Relaxed surfaces of Ga4Sb2SnTe (I-4)

Miller indices refer to the conventional cell with roughly a = 6.1 Å, c = 12.3 Å. A slab's termination, or an adsorbate's site, needn't be the most stable one. Unless it was free, the lattice is the bulk crystal's, which may come from another functional.

A (102) slab (20 Ga, 10 Sb, 5 Sn and 5 Te atoms), relaxed in r2SCAN+rVV10 with the first 8 atoms held:
40
Lattice="6.16 0 0 0 17.3466 0 0 0 23.1115" pbc="T T F"
Sb 3.08 2.149 11.543
Sb 3.08 6.486 11.543
Ga 1.483 8.588 11.506
Te 3.08 10.822 11.543
Sn 3.08 15.159 11.543
Ga 1.597 17.291 11.476
Ga 1.561 4.328 11.635
Ga 1.519 13.083 11.555
Sn 3.459 2.171 6.698
Sb 3.294 10.839 6.9
Sb 3.285 6.508 6.989
Te 3.147 15.13 7.144
Ga 2.074 4.256 7.622
Ga 2 0.207 7.706
Ga 1.966 8.686 7.69
Ga 1.922 12.85 7.772
Ga 4.452 2.113 9.218
Ga 4.616 10.764 9.227
Ga 4.568 6.576 9.317
Sb 6.132 0.028 9.379
Te 6.143 4.306 9.392
Sn 6.149 8.654 9.356
Sb 6.071 12.986 9.42
Ga 4.617 15.207 9.434
Sn 6.1 4.298 13.693
Ga 4.656 6.456 13.68
Sb 6.101 8.681 13.691
Sb 0.012 12.957 13.737
Ga 4.519 15.047 13.739
Te 6.125 17.321 13.683
Ga 4.543 2.212 13.78
Ga 4.545 10.846 13.962
Ga 1.918 4.194 15.338
Ga 1.942 8.858 15.396
Ga 2.038 12.849 15.444
Ga 2.058 17.324 15.378
Te 3.161 6.485 15.937
Sb 3.276 15.135 16.097
Sb 3.319 2.128 16.167
Sn 3.415 10.794 16.413

A (100) slab (16 Ga, 8 Sb, 4 Sn and 4 Te atoms), relaxed in r2SCAN+rVV10:
32
Lattice="6.16 0 0 0 12.2115 0 0 0 26.7143" pbc="T T F"
Ga 3.672 1.221 8.085
Sn 0.482 5.554 8.249
Ga 2.184 11.434 8.229
Te 3.159 9.064 8.662
Sb 5.969 0.142 8.877
Sb 2.703 3.495 8.941
Ga 4.849 4.731 10.143
Ga 1.431 7.329 10.099
Ga 1.479 1.605 10.418
Ga 4.577 10.624 10.392
Sb 0.051 9.02 11.718
Sb 3.157 6.072 11.761
Sn 3.013 12.193 11.817
Te 6.088 3.085 11.994
Ga 4.732 7.505 13.287
Ga 1.404 10.73 13.261
Ga 4.508 1.399 13.427
Ga 1.676 4.624 13.454
Te 3.152 9.191 14.72
Sn 0.067 6.087 14.898
Sb 3.029 2.914 14.996
Sb 6.083 12.177 14.953
Ga 4.663 4.518 16.322
Ga 1.601 7.711 16.296
Ga 1.649 1.223 16.615
Ga 4.391 10.836 16.571
Sb 3.271 6.248 17.837
Sb 0.377 9.6 17.774
Te 6.081 2.958 18.053
Ga 0.896 5.328 18.485
Sn 2.598 11.66 18.465
Ga 5.568 7.327 18.629

A (102) slab (40 Ga, 20 Sb, 10 Sn and 10 Te atoms), relaxed in r2SCAN+rVV10 with the first 32 atoms held:
80
Lattice="12.3201 0 0 0 17.3466 0 0 0 25.1212" pbc="T T F"
Ga 4.677 2.055 11.318
Ga 10.837 2.055 11.318
Ga 4.563 10.699 11.347
Ga 10.723 10.699 11.347
Sb 0 4.26 11.384
Sb 6.16 4.26 11.384
Sb 0 8.597 11.384
Sb 6.16 8.597 11.384
Te 0 12.933 11.384
Te 6.16 12.933 11.384
Ga 4.599 15.193 11.396
Ga 10.759 15.193 11.396
Sn 0 17.27 11.384
Sn 6.16 17.27 11.384
Ga 4.641 6.439 11.476
Ga 10.801 6.439 11.476
Ga 1.597 8.541 13.486
Ga 7.757 8.541 13.486
Ga 1.483 17.184 13.516
Ga 7.643 17.184 13.516
Te 3.08 2.072 13.553
Te 9.24 2.072 13.553
Ga 1.519 4.333 13.564
Ga 7.679 4.333 13.564
Sn 3.08 6.409 13.553
Sn 9.24 6.409 13.553
Sb 3.08 10.746 13.553
Sb 9.24 10.746 13.553
Ga 1.561 12.925 13.645
Ga 7.721 12.925 13.645
Sb 3.08 15.082 13.553
Sb 9.24 15.082 13.553
Ga 11.658 12.895 8.361
Sn 3.517 10.772 8.798
Sb 9.589 2.086 8.917
Sn 9.584 10.818 8.872
Sb 3.381 2.065 8.96
Sb 9.478 15.03 9.039
Sb 3.309 15.125 9.035
Te 9.392 6.351 9.091
Te 3.201 6.395 9.152
Ga 1.921 12.884 9.343
Ga 8.154 4.077 9.733
Ga 8.223 8.69 9.711
Ga 2.029 8.805 9.717
Ga 8.182 12.858 9.675
Ga 1.988 17.295 9.717
Ga 8.174 17.344 9.696
Ga 2.022 4.104 9.758
Te 6.18 8.595 15.637
Sb 6.15 4.263 15.738
Ga 10.781 6.452 15.66
Ga 10.78 10.671 15.723
Sn 12.28 12.815 15.711
Sn 6.077 12.87 15.698
Ga 4.637 15.037 15.711
Ga 10.878 15.028 15.683
Sb 6.092 17.273 15.703
Sb 12.303 17.278 15.719
Sb 0.041 4.29 15.755
Ga 4.511 6.395 15.771
Te 0.114 8.572 15.757
Ga 4.524 10.763 15.825
Ga 4.567 2.119 15.963
Ga 10.779 2.126 15.992
Ga 1.993 12.404 17.333
Ga 8.111 12.769 17.288
Ga 2.009 0.08 17.436
Ga 8.138 0.107 17.364
Ga 8.231 4.149 17.384
Ga 2.135 4.521 17.438
Ga 8.276 8.59 17.354
Te 3.132 14.95 17.921
Te 9.332 15.076 17.906
Sb 9.5 6.404 18.026
Sb 3.261 6.934 18.037
Sb 3.362 10.178 18.105
Sb 9.538 10.735 18.121
Sn 9.563 2.077 18.39
Sn 3.392 2.221 18.367

A (110) slab (12 Ga, 6 Sb, 3 Sn and 3 Te atoms), relaxed in r2SCAN+rVV10 with the first 8 atoms held:
24
Lattice="7.5002 0 0 -2.4409 7.0919 0 0 0 25.2503" pbc="T T F"
Ga 2.596 6.142 11.496
Sb 0 0 11.551
Ga 0.096 2.638 11.606
Sn 2.53 3.546 11.551
Te 3.75 0 13.729
Ga 3.745 2.747 13.703
Sb -1.22 3.546 13.729
Ga -1.29 6.203 13.754
Sn -2.236 6.865 6.74
Sb 2.711 3.477 7.023
Ga 0.493 2.229 7.687
Ga 2.97 6.005 7.716
Ga -1.303 6.345 9.208
Sb 3.716 0.013 9.432
Ga 3.683 2.676 9.352
Te -1.214 3.556 9.427
Sn 7.432 0.047 15.878
Ga 0.018 2.632 15.866
Sb 2.476 3.59 15.917
Ga 2.558 6.242 16.004
Ga 4.007 2.348 17.592
Ga -0.893 6.132 17.599
Te -1.143 3.502 18.182
Sb 1.499 6.929 18.378

A (121) slab (16 Ga, 8 Sb, 4 Sn and 4 Te atoms), relaxed in r2SCAN+rVV10 with the first 12 atoms held:
32
Lattice="7.5002 0 0 0.0888 11.4951 0 0 0 24.6662" pbc="T T F"
Ga 3.908 9.852 10.447
Te 1.309 9.039 10.808
Ga 2.433 2.47 11.085
Sn 7.5 1.651 11.48
Ga 1.314 6.507 11.872
Sb 6.28 5.757 12.152
Ga 7.522 10.764 12.515
Sb 5.059 9.864 12.823
Ga 6.349 3.289 13.135
Te 3.75 2.476 13.495
Ga 4.963 7.402 13.772
Sn 2.53 6.583 14.167
Sb 7.229 0.008 7.118
Ga 1.718 1.354 8.003
Te 6.072 4.105 8.032
Ga 1.121 3.737 8.447
Sn 4.664 8.242 8.394
Ga 6.972 9.448 8.75
Ga 6.279 1.594 9.099
Sb 3.766 0.835 9.542
Ga 5.128 6.007 9.754
Sb 2.631 4.992 10.16
Ga 3.918 0.01 14.761
Sb 1.256 10.774 14.906
Ga 2.695 4.205 15.272
Sb 0.216 3.235 15.449
Ga 0.928 8.209 15.365
Ga 6.845 0.825 16.141
Te 6.075 7.418 16.29
Ga 5.928 4.743 16.528
Sn 4.512 0.643 17.355
Sb 3.87 3.555 17.55

A (132) slab (24 Ga, 12 Sb, 6 Sn and 6 Te atoms), relaxed in r2SCAN+rVV10 with the first 16 atoms held:
48
Lattice="7.5002 0 0 2.6185 16.6455 0 0 0 24.0813" pbc="T T F"
Ga 4.993 6.139 10.924
Ga 3.908 10.207 10.887
Ga 2.522 14.369 10.852
Ga 6.285 1.834 10.977
Sb 3.75 1.14 11.374
Sb 2.53 5.301 11.374
Te 8.809 9.463 11.374
Sn 7.589 13.624 11.374
Ga 2.433 3.025 12.707
Ga 6.438 15.508 12.743
Ga 1.314 7.135 12.833
Ga 7.522 11.441 12.78
Sn 7.5 2.28 13.23
Sb 6.28 6.441 13.23
Sb 5.059 10.602 13.23
Te 3.839 14.764 13.23
Sn 2.148 2.862 7.168
Sb 7.337 11.225 7.354
Sb 1.121 7.09 7.458
Te 6.184 15.427 7.572
Ga 4.102 4.497 7.765
Ga 3.676 6.974 7.918
Ga 9.319 12.722 7.939
Ga 8.728 15.148 8.042
Ga 2.621 0.952 8.934
Ga 1.359 4.848 8.904
Ga 7.625 9.058 8.882
Ga 6.399 13.118 9.03
Sb 0.102 0.049 9.539
Sn 5.164 8.38 9.516
Te 6.237 4.142 9.57
Sb 3.866 12.494 9.588
Ga 5.018 8.368 14.629
Ga 7.488 0.144 14.69
Ga 6.599 4.205 14.675
Ga 4.091 12.49 14.802
Te 3.92 3.486 15.044
Sb 8.948 11.901 15.02
Sn 2.536 7.562 15.172
Sb 7.575 15.831 15.176
Ga 3.294 1.065 15.941
Ga 8.497 9.524 15.966
Ga 2.056 5.126 16.075
Ga 7.045 13.387 16.139
Te 6.091 9.373 16.95
Sb 0.991 0.964 17.1
Sb 7.637 3.751 17.15
Sn 5.039 12.183 17.358

A (110) slab (24 Ga, 12 Sb, 6 Sn and 6 Te atoms), relaxed in r2SCAN+rVV10:
48
Lattice="8.7116 0 0 0 12.2115 0 0 0 27.4578" pbc="T T F"
Sn 8.661 11.956 6.693
Sb 4.39 12.039 6.966
Ga 2.111 0.878 7.61
Ga 6.594 1.013 7.623
Sb 2.19 9.069 9.072
Ga 0.088 10.74 9.134
Te 6.536 9.173 9.222
Ga 4.283 10.704 9.302
Te 2.174 3.121 9.387
Sb 6.557 3.057 9.358
Ga 4.423 4.452 9.974
Ga 8.652 4.538 9.954
Sb 0.004 0.028 11.401
Sn 4.348 0.022 11.444
Ga 2.123 7.886 11.373
Ga 6.562 7.851 11.494
Ga 6.511 1.475 11.584
Sb 4.333 6.413 11.637
Ga 2.196 1.466 11.692
Sn 0.005 6.416 11.716
Sb 2.182 3.18 13.716
Te 6.535 3.195 13.716
Te 2.176 9.301 13.742
Sb 6.53 9.285 13.742
Ga 4.411 10.895 13.689
Ga 8.652 10.891 13.681
Ga 0.06 4.785 13.777
Ga 4.301 4.789 13.769
Sn 8.706 0.311 15.742
Sb 4.379 0.307 15.821
Ga 6.516 7.572 15.766
Ga 2.2 7.581 15.874
Ga 2.149 1.745 15.964
Sn 4.364 6.127 16.014
Ga 6.589 1.78 16.085
Sb 8.707 6.133 16.057
Ga 0.059 10.644 17.504
Ga 4.288 10.558 17.484
Sb 2.155 9.163 18.099
Te 6.537 9.226 18.071
Te 2.176 3.067 18.236
Ga 4.429 4.598 18.156
Ga 8.623 4.634 18.324
Sb 6.521 2.963 18.386
Ga 6.601 6.984 19.847
Ga 2.118 7.118 19.835
Sb 4.322 5.934 20.492
Sn 0.051 5.85 20.764
